Relaxed structures: Cu(111) on Al2O3(01−12) (corundum structure)

The metal film is strained to fit the substrate, and the learned potential PET-MAD placed it. DFT then relaxed the substrate's upper half and the film's two nearest planes, with the rest of the film rigid.

The substrate's slab alone (36 Al and 54 O atoms), relaxed in r2SCAN+rVV10:
90
Lattice="4.7521 5.1205 0 -9.5042 5.1205 0 0 0 28.2645" pbc="T T F"
O 0.765 1.453 5.5
O -3.142 4.013 5.5
O 1.61 4.013 5.5
O -3.987 6.573 5.5
O 0.765 6.573 5.5
O -3.142 9.133 5.5
Al -4.618 3.12 5.905
Al 0.134 3.12 5.905
Al -7.263 5.68 5.905
Al -2.511 5.68 5.905
Al 2.241 5.68 5.905
Al -4.618 8.24 5.905
O -1.447 2.035 6.42
O -5.682 4.595 6.42
O -0.93 4.595 6.42
O 3.822 4.595 6.42
O -6.199 7.155 6.42
O -1.447 7.155 6.42
Al -0.016 0.916 7.186
Al -2.361 3.477 7.186
Al 2.391 3.477 7.186
Al -4.768 6.037 7.186
Al -0.016 6.037 7.186
Al -2.361 8.597 7.186
O -4.019 2.736 7.635
O 0.733 2.736 7.635
O -7.862 5.297 7.635
O -3.11 5.297 7.635
O 1.642 5.297 7.635
O -4.019 7.857 7.635
O -0.738 1.002 8.912
O -6.391 3.562 8.912
O -1.639 3.562 8.912
O 3.113 3.562 8.912
O -5.49 6.122 8.912
O -0.738 6.122 8.912
Al -4.75 2.791 9.304
Al 0.002 2.791 9.304
Al -7.13 5.351 9.304
Al -2.378 5.351 9.304
Al 2.374 5.351 9.304
Al -4.75 7.911 9.304
O 1.456 1.672 9.998
O -3.832 4.233 9.998
O 0.92 4.233 9.998
O -3.296 6.793 9.998
O 1.456 6.793 9.998
O -3.832 9.353 9.998
Al 0.002 0.554 10.691
Al -2.378 3.115 10.691
Al 2.374 3.115 10.691
Al -4.75 5.675 10.691
Al 0.002 5.675 10.691
Al -2.378 8.235 10.691
O -0.738 2.343 11.082
O -6.391 4.903 11.082
O -1.639 4.903 11.082
O 3.113 4.903 11.082
O -5.49 7.463 11.082
O -0.738 7.463 11.082
O -3.109 3.169 12.359
O 1.643 3.169 12.359
O -8.772 5.729 12.359
O -4.02 5.729 12.359
O 0.732 5.729 12.359
O -3.109 8.289 12.359
Al -0.016 2.429 12.808
Al -7.113 4.989 12.808
Al -2.361 4.989 12.808
Al 2.391 4.989 12.808
Al -4.768 7.549 12.808
Al -0.016 7.549 12.808
O -1.447 1.31 13.573
O -5.682 3.87 13.573
O -0.93 3.87 13.573
O -6.199 6.431 13.573
O -1.447 6.431 13.573
O -5.682 8.991 13.573
Al 0.134 0.226 14.088
Al -2.511 2.786 14.088
Al 2.241 2.786 14.088
Al -4.618 5.346 14.088
Al 0.134 5.346 14.088
Al -2.511 7.906 14.088
O 0.765 1.893 14.493
O -7.894 4.453 14.493
O -3.142 4.453 14.493
O 1.61 4.453 14.493
O -3.987 7.013 14.493
O 0.765 7.013 14.493

The strained film alone (52 Cu atoms), relaxed in r2SCAN+rVV10:
52
Lattice="4.7521 5.1205 0 -9.5042 5.1205 0 0 0 28.2645" pbc="T T F"
Cu 0.343 0.426 16.847
Cu -3.678 2.002 16.847
Cu -1.119 2.396 16.847
Cu 1.44 2.79 16.847
Cu -5.14 3.971 16.847
Cu -2.581 4.365 16.847
Cu -0.023 4.759 16.847
Cu 2.536 5.153 16.847
Cu -6.602 5.941 16.847
Cu -4.043 6.335 16.847
Cu -1.485 6.729 16.847
Cu -5.506 8.304 16.847
Cu -2.947 8.698 16.847
Cu -1.059 0.918 18.865
Cu -2.521 2.887 18.865
Cu 0.038 3.281 18.865
Cu 2.597 3.675 18.865
Cu -6.542 4.463 18.865
Cu -3.983 4.857 18.865
Cu -1.424 5.25 18.865
Cu 1.135 5.644 18.865
Cu -8.004 6.432 18.865
Cu -5.445 6.826 18.865
Cu -2.886 7.22 18.865
Cu -0.327 7.614 18.865
Cu -4.348 9.189 18.865
Cu -2.459 1.411 20.897
Cu 0.1 1.805 20.897
Cu -3.921 3.381 20.897
Cu -1.362 3.774 20.897
Cu 1.196 4.168 20.897
Cu 3.755 4.562 20.897
Cu -7.942 4.956 20.897
Cu -5.383 5.35 20.897
Cu -2.825 5.744 20.897
Cu -0.266 6.138 20.897
Cu -6.846 7.319 20.897
Cu -4.287 7.713 20.897
Cu -1.728 8.107 20.897
Cu 0.222 0.361 22.953
Cu -1.241 2.33 22.953
Cu 1.318 2.724 22.953
Cu -5.261 3.906 22.953
Cu -2.703 4.3 22.953
Cu -0.144 4.694 22.953
Cu 2.415 5.088 22.953
Cu -6.724 5.875 22.953
Cu -4.165 6.269 22.953
Cu -1.606 6.663 22.953
Cu 0.953 7.057 22.953
Cu -5.627 8.239 22.953
Cu -3.068 8.633 22.953
